Relaxed structures from a DFT study of a C vacancy near the interface of SiO2 on 4H-SiC(11-20)

They can include metastable forms and reference structures, such as a clean host or a free molecule. Learned potentials proposed many of the starting structures, and made any amorphous part.

A periodic cell (C159H8O114Si212), relaxed in HSE06:
493
Lattice="10.6618 10.0772 0 -10.6618 10.0772 0 0.455 0.5969 26.1351" pbc="T T T"
C -2.546 12.204 0.544
C 8.122 12.209 0.539
C -4.226 9.533 0.631
C 6.439 9.532 0.61
Si -7.841 10.246 0.639
Si 2.818 10.243 0.604
C -7.821 12.168 0.601
C 2.842 12.17 0.578
Si 4.582 5.2 0.743
C -6.095 7.094 0.665
C 4.562 7.088 0.671
Si -4.302 7.637 0.68
Si 6.355 7.633 0.674
C 1.093 9.529 0.735
Si -2.527 10.3 0.741
Si 8.138 10.303 0.723
Si 4.588 15.284 0.728
Si 1.04 2.653 0.787
C 0.951 4.548 0.808
C -4.31 4.614 0.834
Si -0.723 5.369 0.813
C -0.596 7.237 0.763
C -9.566 9.531 0.763
Si 1.039 12.732 0.762
Si -4.32 12.815 0.787
Si 6.349 12.821 0.776
C 0.948 14.628 0.782
C -4.317 14.684 0.84
Si -0.729 15.446 0.801
C -0.599 17.315 0.751
Si 1.188 7.686 0.921
Si 1.188 17.766 0.903
Si 5.473 10.239 2.149
Si -1.628 12.821 2.146
Si 0.142 0.188 2.234
Si -1.627 2.744 2.15
C -3.374 7.124 2.238
C 7.278 7.119 2.233
C -6.964 9.632 2.211
C 3.704 9.63 2.162
C -1.622 9.673 2.25
C 9.032 9.672 2.235
Si -5.183 10.238 2.184
Si 0.146 10.27 2.204
Si -6.953 12.757 2.2
Si 3.715 12.763 2.174
C 3.699 14.647 2.241
Si -1.605 17.862 2.243
C 0.134 2.075 2.278
C -1.621 4.635 2.289
C 3.693 4.565 2.26
Si -3.397 5.241 2.324
Si 1.923 5.181 2.318
Si -6.925 7.73 2.258
Si 3.732 7.727 2.258
Si -1.598 7.787 2.255
C -5.188 12.125 2.273
C 5.477 12.128 2.256
C 0.134 12.153 2.251
C -1.626 14.711 2.28
Si -3.404 15.313 2.326
Si 1.927 15.26 2.288
C 1.995 7.052 2.412
C 2 17.128 2.381
C 1.069 9.634 3.711
C 6.375 9.627 3.713
Si 2.836 10.262 3.696
C -2.512 12.176 3.728
C 2.809 12.155 3.721
C 8.144 12.174 3.722
Si 1.023 2.701 3.813
C -4.301 4.587 3.82
Si -0.742 5.23 3.826
Si 4.58 5.215 3.798
C -6.031 7.117 3.78
C -0.733 7.131 3.805
C 4.608 7.115 3.791
Si -4.261 7.746 3.781
Si 6.382 7.743 3.773
C -9.622 9.62 3.771
C -4.259 9.631 3.753
Si -7.849 10.257 3.759
Si -2.467 10.286 3.797
Si 8.14 10.281 3.758
C -7.861 12.151 3.75
Si -4.3 12.767 3.794
Si 1.031 12.79 3.771
Si 6.365 12.773 3.78
C -4.31 14.658 3.826
C 1.03 14.663 3.812
Si -0.742 15.303 3.813
Si 4.592 15.296 3.781
C -0.737 17.204 3.789
Si 1.046 17.808 3.83
C 1.027 4.593 3.852
Si 1.041 7.756 3.858
C 3.719 9.633 5.233
Si 0.138 0.173 5.312
C 0.131 2.064 5.332
Si -1.642 2.695 5.296
C -1.639 4.58 5.34
C 3.675 4.602 5.331
Si -3.409 5.217 5.345
C -3.388 7.119 5.322
C 7.255 7.11 5.314
Si -6.954 7.731 5.311
Si -1.608 7.745 5.344
Si 3.689 7.754 5.325
C -6.961 9.62 5.297
C 9.017 9.63 5.301
Si -5.183 10.252 5.295
Si 0.338 10.334 5.292
Si 5.48 10.258 5.263
C -5.198 12.147 5.321
C 5.474 12.148 5.303
C 0.145 12.193 5.294
Si -6.979 12.778 5.301
Si -1.635 12.782 5.289
Si 3.703 12.788 5.267
C -1.64 14.667 5.334
C 3.697 14.671 5.308
Si -3.416 15.292 5.343
Si 1.92 15.289 5.339
Si -1.635 17.816 5.32
Si 1.897 5.257 5.388
C 1.876 7.211 5.447
C -1.514 9.639 5.359
C 1.93 17.183 5.352
Si 2.708 10.324 6.65
C -6.073 7.102 6.843
C 4.578 7.106 6.846
Si 6.355 7.726 6.843
C -4.291 9.615 6.832
C 6.34 9.615 6.817
Si -7.86 10.245 6.837
Si 8.12 10.248 6.837
C -7.867 12.139 6.835
C -2.529 12.133 6.827
C 8.123 12.141 6.835
C 2.812 12.189 6.799
Si 1.027 12.768 6.844
Si 6.348 12.764 6.847
Si 1.017 2.684 6.87
C -4.309 4.575 6.866
C 1.016 4.573 6.894
Si -0.761 5.192 6.881
Si 4.579 5.21 6.863
C -0.79 7.073 6.89
Si -4.298 7.726 6.85
C -9.639 9.615 6.85
Si -2.503 10.241 6.851
Si -4.307 12.761 6.857
C -4.308 14.651 6.868
C 1.023 14.655 6.871
Si -0.749 15.284 6.863
Si 4.581 15.286 6.853
C -0.746 17.181 6.853
Si 1.03 17.803 6.871
Si 0.924 7.785 7.067
C 3.568 9.615 8.284
Si 5.401 10.241 8.331
C 0.154 12.017 8.346
C 0.12 2.056 8.406
Si -1.657 2.677 8.387
C -1.652 4.561 8.404
C 3.689 4.561 8.393
Si -3.428 5.192 8.404
Si 1.911 5.182 8.428
C -3.44 7.081 8.396
C 7.25 7.09 8.375
Si -6.968 7.718 8.376
Si -1.679 7.695 8.414
Si 3.665 7.722 8.365
C -6.975 9.607 8.374
C -1.694 9.577 8.409
C 9.005 9.61 8.372
Si 0.122 10.015 8.401
Si -5.195 10.238 8.377
C -5.201 12.131 8.39
C 5.447 12.132 8.377
Si -1.628 12.714 8.369
Si -6.98 12.752 8.376
Si 3.678 12.761 8.36
C -1.63 14.619 8.386
C 3.687 14.649 8.386
Si -3.41 15.267 8.395
Si 1.912 15.276 8.401
C 1.918 17.173 8.399
Si -1.641 17.798 8.383
Si 0.122 20.318 8.387
C 1.916 7.059 8.463
C -4.315 4.557 9.935
Si -0.755 5.187 9.933
Si 4.578 5.196 9.923
C -6.083 7.085 9.903
C -0.751 7.082 9.937
C 4.577 7.095 9.889
Si -4.314 7.714 9.924
Si 6.351 7.715 9.902
C -9.657 9.608 9.925
C -4.331 9.603 9.925
C 6.303 9.606 9.881
Si -7.877 10.23 9.913
Si -2.555 10.229 9.935
Si 2.762 10.223 9.888
Si 8.095 10.234 9.898
C -7.88 12.122 9.9
C -2.541 12.122 9.915
C 2.784 12.114 9.883
C 8.105 12.126 9.919
Si 1.007 12.709 9.917
Si 6.33 12.747 9.929
Si -4.318 12.752 9.933
C -4.306 14.641 9.93
C 1.019 14.614 9.924
Si -0.749 15.262 9.914
Si 4.575 15.27 9.924
C -0.745 17.162 9.912
Si 1.024 17.793 9.927
Si 1.005 2.671 9.955
C 1.019 4.554 9.959
Si 1.028 7.691 9.983
C 1.004 9.576 9.986
C -3.394 7.087 11.446
C 7.268 7.092 11.43
Si -6.973 7.696 11.427
Si 3.694 7.697 11.425
C 3.661 9.586 11.428
C 8.985 9.606 11.434
Si 5.422 10.235 11.433
Si -7 12.743 11.43
Si 3.655 12.738 11.419
C -1.636 14.639 11.446
Si -1.623 17.796 11.446
C 0.097 2.061 11.509
Si -1.674 2.673 11.459
C 3.691 4.547 11.459
C -1.641 4.56 11.46
Si -3.417 5.189 11.465
Si 1.923 5.186 11.491
C 1.925 7.074 11.494
Si -1.625 7.716 11.47
C -6.999 9.587 11.452
C -1.671 9.602 11.465
Si -5.235 10.237 11.454
Si 0.101 10.237 11.491
C -5.224 12.129 11.474
C 0.101 12.134 11.495
C 5.43 12.126 11.469
Si -1.666 12.751 11.453
C 3.684 14.621 11.452
Si -3.412 15.272 11.458
Si 1.916 15.259 11.464
C 1.916 17.158 11.451
Si 0.103 20.319 11.463
C -6.025 7.019 12.895
C 4.642 7.021 12.893
Si 6.373 7.726 12.942
C -7.939 12.097 12.906
C 2.721 12.094 12.895
Si 4.59 5.144 13.001
Si -0.723 5.212 12.972
C -0.718 7.095 13.01
Si -4.292 7.724 12.953
Si 1.064 7.726 13.029
C -4.372 9.615 12.986
C 0.986 9.603 13.021
C 6.288 9.615 12.965
Si -7.913 10.217 12.981
Si -2.593 10.211 12.991
Si 2.751 10.215 12.97
Si 8.067 10.211 12.969
C -2.587 12.109 12.986
C 8.069 12.107 12.988
Si 6.315 12.747 13.025
Si -4.341 12.75 13.03
Si 1.004 12.783 13.047
C -4.292 14.634 13.011
C 6.364 14.631 13.014
C 1.068 14.681 13.037
Si 4.584 15.219 12.997
Si -0.722 15.293 12.957
C -0.72 17.175 12.988
Si 1.061 17.803 13.001
C 0.982 19.68 12.996
Si 1.003 2.704 13.06
C 1.069 4.601 13.057
Si -1.699 2.713 14.437
Si -6.816 7.67 14.39
Si 3.85 7.669 14.391
C 8.971 9.543 14.447
Si -7.103 12.659 14.427
Si 3.554 12.656 14.417
Si -1.695 12.797 14.431
C -1.641 4.594 14.476
Si -3.391 5.286 14.492
C -3.415 7.147 14.5
C 7.25 7.15 14.489
C 2.069 7.193 14.543
Si -1.655 7.686 14.528
C -6.964 9.512 14.479
C -1.688 9.544 14.471
C 3.704 9.511 14.466
Si 0.023 10.204 14.516
Si 10.68 10.201 14.495
C 5.34 12.105 14.549
C -1.636 14.676 14.465
Si -3.387 15.367 14.486
C 2.063 17.271 14.522
Si -1.653 17.765 14.509
C 0.047 2.021 14.585
C 3.715 4.485 14.584
Si 1.982 5.312 14.601
Si -5.234 10.21 14.57
Si 5.431 10.209 14.556
C -5.316 12.107 14.557
C 0.049 12.103 14.582
C 3.709 14.558 14.576
Si 1.98 15.39 14.583
H 8.477 9.919 15.35
H -2.18 9.919 15.375
H -7.795 12.148 15.626
H 2.859 12.145 15.614
O -5.917 7.258 15.727
O 4.752 7.263 15.727
O 0.948 5.049 15.825
O -7.624 9.468 15.784
O -4.48 9.457 15.824
O 3.041 9.483 15.77
O 6.191 9.461 15.808
O 5.461 12.753 15.845
O -4.24 15.075 15.847
O 0.949 15.128 15.81
O -0.972 16.99 15.832
O 0.542 19.525 15.845
O -4.248 4.995 15.85
Si -0.659 5.3 15.908
O -0.979 6.907 15.851
O 0.546 9.453 15.868
O -5.194 12.756 15.852
Si -0.656 15.384 15.896
Si 1.767 18.474 15.948
O 0.327 2.422 15.969
Si -4.383 7.813 15.968
Si 6.287 7.818 15.96
Si 1.778 8.406 15.959
O -2.213 12.41 15.955
O 8.45 12.399 15.962
O 0.326 12.511 15.966
Si -5.679 14.343 15.98
Si 4.973 14.339 15.975
Si -0.978 2.796 16.931
Si -0.981 12.884 16.925
O -1.069 4.412 17.209
O -1.068 14.501 17.201
O 1.65 17.692 17.345
O 4.359 4.584 17.421
O -3.739 7.495 17.427
O 6.931 7.502 17.42
O 1.668 7.625 17.357
O 4.346 14.658 17.414
O -0.958 2.07 18.337
O -0.973 12.155 18.329
Si -3.514 8.126 18.915
Si 7.154 8.123 18.913
Si 1.712 17.886 18.943
Si 1.713 7.809 18.956
O -2.072 8.875 18.983
O 8.593 8.877 18.98
Si -6.118 14.362 18.988
Si 4.542 14.365 18.981
O -4.822 9.056 19.146
O -7.377 8.063 19.22
O 3.282 8.061 19.248
O 5.842 9.044 19.152
O 0.604 8.924 19.349
O -6.66 12.899 19.312
O 3.997 12.905 19.309
O 0.608 19.006 19.339
O -4.559 14.423 19.376
O 6.104 14.422 19.359
O -6.944 10.449 19.635
O 3.731 10.451 19.632
O 1.381 6.488 19.84
O 1.386 16.571 19.836
Si -1.339 2.129 19.901
O 3.72 5.335 19.865
Si -6.267 9.033 19.86
Si 4.399 9.033 19.872
Si -1.344 12.21 19.896
O 3.728 15.422 19.862
Si -0.846 9.222 20.004
Si -0.842 19.298 20
O -3.481 7.09 20.145
O 7.196 7.08 20.137
O -2.89 12.566 20.128
O 7.775 12.569 20.118
O 1.722 1.999 20.282
Si -7.351 11.832 20.272
Si 3.311 11.832 20.266
O 1.721 12.071 20.27
O -0.994 10.755 20.449
O 9.666 10.751 20.456
Si -3.785 13.793 20.65
Si 6.877 13.795 20.635
O -0.485 3.209 20.738
O -0.483 13.293 20.721
Si 2.456 5.719 20.785
Si 2.46 15.8 20.781
Si 0.995 2.995 21.324
O -2.928 4.886 21.328
Si 0.996 13.073 21.307
O -2.923 14.96 21.338
O 1.745 4.419 21.403
O -0.939 8.439 21.405
O -6.076 8.656 21.417
O 4.591 8.663 21.431
O 1.751 14.494 21.387
O -0.927 18.506 21.396
Si -3.491 6.369 21.59
Si -3.483 16.447 21.588
O 5.824 13.322 21.74
O -6.922 11.867 21.824
O 3.736 11.869 21.82
O -4.833 13.319 21.759
O 3.023 6.619 22.01
O 3.021 16.696 22.012
O -5.005 6.378 22.173
O 5.662 6.379 22.163
Si -6.258 7.379 22.39
Si 4.407 7.375 22.39
O -2.554 7.026 22.729
Si -5.643 12.3 22.688
Si 5.021 12.303 22.675
O -2.55 17.11 22.726
O 1.023 2.331 22.808
Si -1.671 8.371 22.834
O 1.016 12.412 22.792
Si -1.662 18.452 22.826
O -4.742 11.023 23.027
O 5.927 11.029 23.009
O 8.013 9.604 23.148
O -2.662 9.594 23.168
O -6.266 7.904 23.914
O 4.394 7.876 23.921
Si 7.218 10.762 23.942
O -0.531 8.284 23.986
Si -3.451 10.759 23.958
O -2.559 12.114 23.964
O 8.102 12.123 23.958
O -6.113 13.005 24.05
O 4.556 13.014 24.036
O -0.519 18.373 23.977
O -0.601 3.793 24.078
O -0.608 13.869 24.077
Si 0.876 3.155 24.188
Si 0.872 13.233 24.172
O 2.24 4.038 24.372
O 2.239 14.118 24.352
O -3.044 4.578 24.465
O -3.056 14.644 24.469
Si -1.995 3.321 24.775
Si -1.999 13.393 24.779
Si 3.656 3.68 25.144
Si 3.657 13.765 25.126
Si 3.967 8.349 25.392
Si -6.69 8.363 25.39
Si -0.344 8.984 25.423
O -4.16 10.491 25.418
O 6.504 10.486 25.398
Si -0.342 19.071 25.418
Si -2.87 5.807 25.534
O -3.192 7.426 25.491
O 7.457 7.417 25.485
O 0.99 9.949 25.528
O -6.774 9.999 25.501
O 3.88 9.987 25.471
O 9.171 10.131 25.538
O 4.336 15.188 25.545
Si -2.883 15.876 25.535
O 4.333 5.104 25.56
O -1.489 10.123 25.561
O 0.784 12.54 25.635
O 0.985 20.045 25.554
O 0.78 2.471 25.657
O -1.264 5.66 25.712
O 2.486 7.743 25.746
H 6.036 12.986 25.742
O -1.275 15.736 25.706
O 2.486 17.837 25.723
H -4.638 12.978 25.758
H 1.921 15.629 26.045
H 1.935 5.547 26.077

A periodic cell (C159H8O114Si212, charge -1, net moment 1 μB), relaxed in HSE06:
493
Lattice="10.6618 10.0772 0 -10.6618 10.0772 0 0.455 0.5969 26.1351" pbc="T T T"
C -2.561 12.204 0.541
C 8.106 12.205 0.544
C -4.247 9.532 0.624
C 6.416 9.531 0.623
Si -7.864 10.244 0.635
Si 2.797 10.239 0.635
C -7.837 12.169 0.6
C 2.826 12.165 0.59
C -6.112 7.09 0.664
C 4.545 7.089 0.682
Si -4.317 7.633 0.68
Si 6.337 7.632 0.685
Si -2.544 10.297 0.735
Si 8.116 10.299 0.733
Si 4.573 15.278 0.734
Si 1.025 2.656 0.792
C 0.937 4.549 0.812
C -4.324 4.609 0.838
Si 4.566 5.202 0.751
Si -0.738 5.367 0.816
C -0.613 7.234 0.764
C -9.586 9.531 0.76
C 1.073 9.528 0.759
Si 1.022 12.726 0.772
Si -4.335 12.814 0.788
Si 6.332 12.816 0.787
C 0.932 14.623 0.784
C -4.332 14.684 0.843
Si -0.744 15.442 0.805
C -0.615 17.313 0.752
Si 1.171 7.686 0.934
Si 1.172 17.764 0.903
Si -1.644 12.817 2.15
Si 0.128 0.186 2.238
Si -1.64 2.741 2.156
C -3.391 7.119 2.234
C 7.265 7.118 2.239
C -6.992 9.63 2.202
C 3.676 9.631 2.2
C -1.647 9.671 2.241
C 9.018 9.669 2.239
Si -5.215 10.236 2.172
Si 5.448 10.235 2.172
Si 0.125 10.266 2.237
Si -6.968 12.759 2.202
Si 3.697 12.755 2.192
C 3.685 14.641 2.245
Si -1.619 17.859 2.248
C 0.122 2.073 2.28
C -1.634 4.632 2.29
C 3.678 4.566 2.265
Si -3.41 5.237 2.328
Si 1.908 5.185 2.327
Si -6.943 7.726 2.257
Si 3.712 7.729 2.277
Si -1.615 7.786 2.257
C -5.206 12.124 2.269
C 0.117 12.149 2.256
C 5.462 12.124 2.266
C -1.639 14.709 2.281
Si -3.417 15.312 2.33
Si 1.913 15.254 2.292
C 1.977 7.054 2.423
C 1.985 17.124 2.378
C -4.309 9.626 3.727
C 6.361 9.624 3.728
C -2.535 12.175 3.721
C 2.794 12.152 3.739
C 8.135 12.169 3.726
Si 1.013 2.703 3.818
C -4.313 4.58 3.821
Si -0.753 5.23 3.829
Si 4.568 5.218 3.806
C -6.049 7.11 3.775
C -0.749 7.129 3.803
C 4.596 7.116 3.803
Si -4.283 7.744 3.775
Si 6.369 7.742 3.783
C -9.635 9.617 3.77
C 1.03 9.638 3.76
Si -7.864 10.255 3.757
Si -2.529 10.28 3.773
Si 2.8 10.259 3.754
Si 8.127 10.277 3.767
C -7.872 12.149 3.751
Si -4.316 12.768 3.792
Si 1.011 12.778 3.784
Si 6.354 12.767 3.789
C -4.323 14.659 3.828
C 1.02 14.658 3.814
Si -0.751 15.298 3.815
Si 4.58 15.289 3.785
C -0.747 17.2 3.789
Si 1.035 17.804 3.831
C 1.017 4.592 3.857
Si 1.024 7.763 3.879
Si 0.133 0.17 5.315
C 0.127 2.06 5.335
Si -1.646 2.692 5.299
C -1.647 4.573 5.339
C 3.667 4.601 5.335
Si -3.418 5.212 5.345
C -3.411 7.108 5.314
C 7.252 7.108 5.317
Si -6.963 7.726 5.31
Si -1.637 7.745 5.335
Si 3.675 7.759 5.344
C -6.976 9.616 5.293
C -1.643 9.633 5.296
C 3.702 9.634 5.282
C 9.015 9.626 5.304
Si -5.201 10.248 5.287
Si 0.183 10.301 5.349
Si 5.464 10.253 5.288
C -5.208 12.145 5.319
C 5.472 12.143 5.313
C 0.122 12.189 5.294
Si -6.987 12.778 5.303
Si -1.645 12.779 5.285
Si 3.698 12.776 5.287
C -1.65 14.666 5.333
C 3.692 14.664 5.311
Si -3.421 15.29 5.345
Si 1.916 15.282 5.339
C 1.923 17.179 5.349
Si -1.639 17.811 5.323
Si 1.89 5.266 5.394
C 1.869 7.212 5.453
C -6.079 7.097 6.84
Si -4.306 7.723 6.846
C -4.314 9.61 6.826
C 6.354 9.612 6.83
Si -7.863 10.242 6.837
Si -2.528 10.233 6.831
Si 8.126 10.244 6.843
Si 2.749 10.288 6.8
C -7.869 12.136 6.837
C -2.537 12.128 6.822
C 8.127 12.137 6.84
C 2.825 12.182 6.818
Si 1.031 12.747 6.839
Si 1.017 2.686 6.872
C -4.31 4.57 6.868
C 1.014 4.57 6.896
Si -0.763 5.198 6.874
Si 4.579 5.209 6.866
C -0.794 7.067 6.87
C 4.584 7.102 6.853
Si 6.357 7.724 6.85
C -9.64 9.611 6.851
Si -4.308 12.756 6.855
Si 6.35 12.759 6.855
C -4.309 14.647 6.87
C 1.026 14.647 6.866
Si -0.745 15.275 6.86
Si 4.579 15.28 6.854
C -0.745 17.176 6.853
Si 1.03 17.798 6.87
Si 0.922 7.835 7.077
Si 0.212 9.967 8.237
C 0.166 12.012 8.333
C 0.126 2.052 8.41
Si -1.65 2.676 8.389
C -1.647 4.559 8.402
C 3.696 4.554 8.395
Si -3.422 5.193 8.4
Si 1.921 5.186 8.425
C -3.433 7.081 8.387
C 7.258 7.084 8.379
Si -6.967 7.714 8.374
Si -1.664 7.703 8.391
Si 3.688 7.72 8.383
C -6.976 9.603 8.374
C -1.662 9.579 8.363
C 3.685 9.606 8.362
C 9.016 9.606 8.379
Si -5.196 10.232 8.372
Si 5.452 10.235 8.368
C -5.199 12.125 8.389
C 5.464 12.129 8.39
Si -6.974 12.749 8.376
Si -1.611 12.699 8.355
Si 3.691 12.757 8.364
C -1.624 14.612 8.383
C 3.694 14.647 8.39
Si -3.402 15.26 8.394
Si 1.917 15.267 8.396
C 1.921 17.168 8.397
Si -1.634 17.793 8.385
Si 0.129 20.315 8.39
C 1.939 7.052 8.456
C -4.304 4.557 9.936
Si -0.745 5.19 9.925
Si 4.591 5.189 9.924
C -6.073 7.084 9.9
C -0.738 7.082 9.921
C 4.599 7.082 9.902
Si -4.301 7.713 9.914
Si 6.37 7.711 9.91
C -9.648 9.604 9.928
C -4.312 9.601 9.911
C 1.031 9.58 9.931
C 6.351 9.601 9.91
Si -7.87 10.226 9.912
Si -2.522 10.223 9.896
Si 2.794 10.214 9.898
Si 8.123 10.23 9.913
C -7.873 12.117 9.901
C -2.528 12.116 9.905
C 2.799 12.108 9.888
C 8.12 12.124 9.925
Si -4.304 12.743 9.926
Si 1.018 12.695 9.898
Si 6.344 12.746 9.934
C -4.294 14.633 9.931
C 1.029 14.607 9.921
Si -0.738 15.253 9.908
Si 4.585 15.268 9.922
C -0.735 17.156 9.913
Si 1.033 17.788 9.925
Si 1.014 2.67 9.954
C 1.028 4.551 9.957
Si 1.046 7.699 9.958
C -3.38 7.086 11.439
C 7.286 7.084 11.438
Si -6.96 7.693 11.422
Si 3.708 7.693 11.428
C -6.983 9.584 11.449
C -1.65 9.598 11.439
C 3.684 9.581 11.447
C 9.01 9.601 11.446
Si -5.216 10.232 11.442
Si 0.127 10.231 11.442
Si 5.444 10.23 11.443
Si -6.988 12.738 11.427
Si -1.651 12.742 11.44
Si 3.668 12.733 11.418
C -1.623 14.632 11.443
Si -1.607 17.79 11.448
C 0.11 2.058 11.513
Si -1.659 2.672 11.46
C 3.702 4.541 11.46
C -1.628 4.559 11.457
Si -3.404 5.189 11.46
Si 1.934 5.186 11.483
C 1.938 7.073 11.485
Si -1.608 7.715 11.451
C -5.212 12.124 11.47
C 0.115 12.129 11.484
C 5.445 12.123 11.475
C 3.696 14.617 11.452
Si -3.398 15.264 11.456
Si 1.927 15.252 11.457
C 1.929 17.153 11.45
Si 0.121 20.315 11.468
C -6.01 7.015 12.891
C 4.656 7.016 12.899
Si -4.277 7.721 12.944
Si 6.388 7.721 12.945
C -7.925 12.092 12.906
C 2.734 12.09 12.897
Si 4.603 5.14 12.998
Si -0.71 5.212 12.965
C -0.705 7.093 12.999
Si 1.078 7.725 13.014
C -4.355 9.611 12.976
C 1 9.6 12.996
C 6.308 9.611 12.978
Si -7.894 10.213 12.979
Si -2.573 10.206 12.965
Si 2.766 10.21 12.973
Si 8.085 10.206 12.975
C -2.574 12.104 12.975
C 8.083 12.104 12.991
Si -4.327 12.744 13.022
Si 6.328 12.744 13.027
Si 1.016 12.775 13.035
C -4.279 14.628 13.011
C 6.378 14.628 13.013
C 1.082 14.674 13.034
Si 4.597 15.215 12.992
Si -0.709 15.285 12.952
C -0.704 17.168 12.992
Si 1.076 17.798 12.999
C 1.002 19.675 13
Si 1.018 2.703 13.059
C 1.083 4.599 13.054
Si -1.685 2.712 14.434
Si -6.8 7.664 14.385
Si 3.862 7.667 14.391
Si -7.088 12.654 14.424
Si 3.566 12.652 14.416
Si -1.683 12.789 14.419
C -1.626 4.593 14.472
Si -3.378 5.284 14.487
C -3.4 7.145 14.494
C 7.265 7.144 14.495
C 2.08 7.192 14.537
Si -1.64 7.685 14.514
C -6.944 9.506 14.474
C -1.674 9.54 14.45
C 3.715 9.508 14.475
C 8.99 9.537 14.454
Si 0.036 10.2 14.489
C -1.623 14.669 14.461
Si -3.374 15.361 14.485
C 2.079 17.265 14.521
Si -1.637 17.759 14.511
Si 0.036 20.275 14.497
C 0.061 2.019 14.587
C 3.728 4.48 14.582
Si 1.994 5.311 14.595
Si -5.214 10.205 14.56
Si 5.445 10.205 14.562
C -5.3 12.102 14.552
C 0.059 12.097 14.57
C 5.354 12.102 14.553
C 3.724 14.555 14.574
Si 1.994 15.383 14.578
H -2.168 9.921 15.351
H 8.497 9.912 15.358
H -7.777 12.142 15.624
H 2.875 12.145 15.617
O -5.901 7.255 15.725
O 4.763 7.257 15.73
O -4.235 4.993 15.848
O 0.961 5.048 15.823
O -0.965 6.908 15.842
O -7.603 9.464 15.781
O -4.461 9.454 15.817
O 0.56 9.454 15.846
O 3.058 9.47 15.784
O 6.202 9.456 15.818
O -5.182 12.752 15.849
O 5.474 12.752 15.849
O -4.226 15.07 15.848
O 0.964 15.12 15.807
O -0.958 16.981 15.835
O 0.563 19.524 15.848
Si -0.645 5.302 15.901
O -2.204 12.402 15.944
Si -0.641 15.375 15.89
Si 1.787 18.471 15.944
O 0.338 2.419 15.974
Si -4.367 7.811 15.96
Si 6.297 7.812 15.961
Si 1.785 8.402 15.951
O 8.46 12.402 15.96
O 0.335 12.499 15.959
Si -5.667 14.339 15.975
Si 4.987 14.338 15.971
Si -0.97 2.799 16.929
Si -0.973 12.874 16.914
O -1.056 4.416 17.207
O -1.055 14.49 17.195
O 1.662 17.692 17.344
O 4.366 4.579 17.416
O -3.731 7.493 17.424
O 6.935 7.494 17.426
O 1.662 7.628 17.354
O 4.36 14.659 17.411
O -0.962 2.075 18.337
O -0.975 12.148 18.322
Si -3.514 8.122 18.913
Si 7.151 8.119 18.916
Si 1.711 17.886 18.941
Si 1.708 7.813 18.951
O -2.076 8.877 18.987
O 8.587 8.879 18.985
Si -6.118 14.367 18.984
Si 4.544 14.366 18.978
O -4.823 9.048 19.145
O -7.383 8.072 19.229
O 3.275 8.07 19.248
O 5.839 9.039 19.156
O 0.6 8.928 19.348
O -6.671 12.911 19.318
O 3.981 12.913 19.309
O 0.601 19 19.338
O -4.56 14.424 19.376
O 6.104 14.411 19.365
O -6.932 10.458 19.634
O 3.74 10.458 19.633
O 1.379 6.492 19.837
O 1.386 16.568 19.831
Si -1.339 2.131 19.902
O 3.723 5.35 19.856
Si -6.266 9.037 19.863
Si 4.396 9.035 19.875
Si -1.345 12.213 19.889
O 3.734 15.431 19.855
Si -0.849 9.226 20.006
Si -0.845 19.298 20.003
O -3.481 7.082 20.14
O 7.192 7.079 20.143
O -2.891 12.572 20.126
O 7.776 12.565 20.13
O 1.717 1.991 20.283
Si -7.354 11.835 20.273
Si 3.307 11.835 20.268
O 1.715 12.062 20.274
O -0.997 10.76 20.449
O 9.671 10.753 20.454
Si 6.874 13.789 20.645
O -0.484 3.213 20.735
O -0.482 13.298 20.709
Si -3.789 13.793 20.651
Si 2.458 5.724 20.779
Si 2.463 15.799 20.774
Si 0.996 2.995 21.322
O -2.933 4.884 21.334
Si 0.993 13.072 21.306
O -2.933 14.961 21.345
O 1.754 4.415 21.389
O -0.937 8.443 21.407
O -6.077 8.661 21.42
O 4.582 8.666 21.434
O 1.757 14.489 21.377
O -0.935 18.511 21.401
Si -3.494 6.369 21.59
Si -3.492 16.448 21.595
O -6.931 11.87 21.827
O 3.73 11.873 21.822
O -4.843 13.32 21.755
O 5.822 13.317 21.75
O 3.019 6.62 22.009
O 3.019 16.697 22.006
O -5.008 6.382 22.171
O 5.654 6.388 22.172
Si -6.262 7.382 22.391
Si 4.397 7.382 22.4
O -2.555 7.029 22.724
Si -5.651 12.304 22.691
Si 5.013 12.301 22.685
O -2.554 17.11 22.729
O 1.018 2.338 22.808
Si -1.675 8.376 22.835
O 1.004 12.417 22.791
Si -1.672 18.455 22.83
O -4.749 11.028 23.023
O 5.913 11.023 23.017
O 7.997 9.603 23.149
O -2.67 9.599 23.155
O -6.279 7.902 23.914
O 4.374 7.887 23.929
O -0.537 8.29 23.987
Si -3.457 10.759 23.956
Si 7.204 10.758 23.954
O -2.57 12.118 23.96
O 8.087 12.119 23.962
O -6.126 13.015 24.047
O 4.544 13.009 24.044
O -0.531 18.377 23.98
O -0.618 3.787 24.076
O -0.62 13.87 24.076
Si 0.862 3.159 24.191
Si 0.86 13.234 24.176
O 2.226 4.045 24.37
O 2.23 14.113 24.354
O -3.059 4.574 24.467
O -3.068 14.647 24.469
Si -2.01 3.318 24.783
Si -2.011 13.396 24.782
Si 3.641 3.685 25.148
Si 3.643 13.756 25.138
Si -6.706 8.361 25.392
Si 3.95 8.353 25.407
Si -0.359 8.986 25.43
O -4.175 10.485 25.408
O 6.486 10.483 25.406
Si -0.363 19.07 25.425
Si -2.886 5.801 25.54
O -3.209 7.42 25.488
O 7.438 7.418 25.491
O -6.793 9.998 25.497
O 0.967 9.957 25.549
O 3.865 9.989 25.497
O -1.514 10.118 25.549
O 9.143 10.123 25.544
O 4.323 15.182 25.548
Si -2.899 15.877 25.54
O 4.318 5.108 25.563
O 0.77 12.541 25.637
O 0.959 20.048 25.555
O 0.767 2.475 25.657
O -1.278 5.655 25.714
O -1.29 15.737 25.707
O 2.467 17.838 25.718
O 2.468 7.748 25.752
H -4.651 12.98 25.755
H 6.02 12.982 25.751
H 1.907 15.623 26.047
H 1.923 5.548 26.082
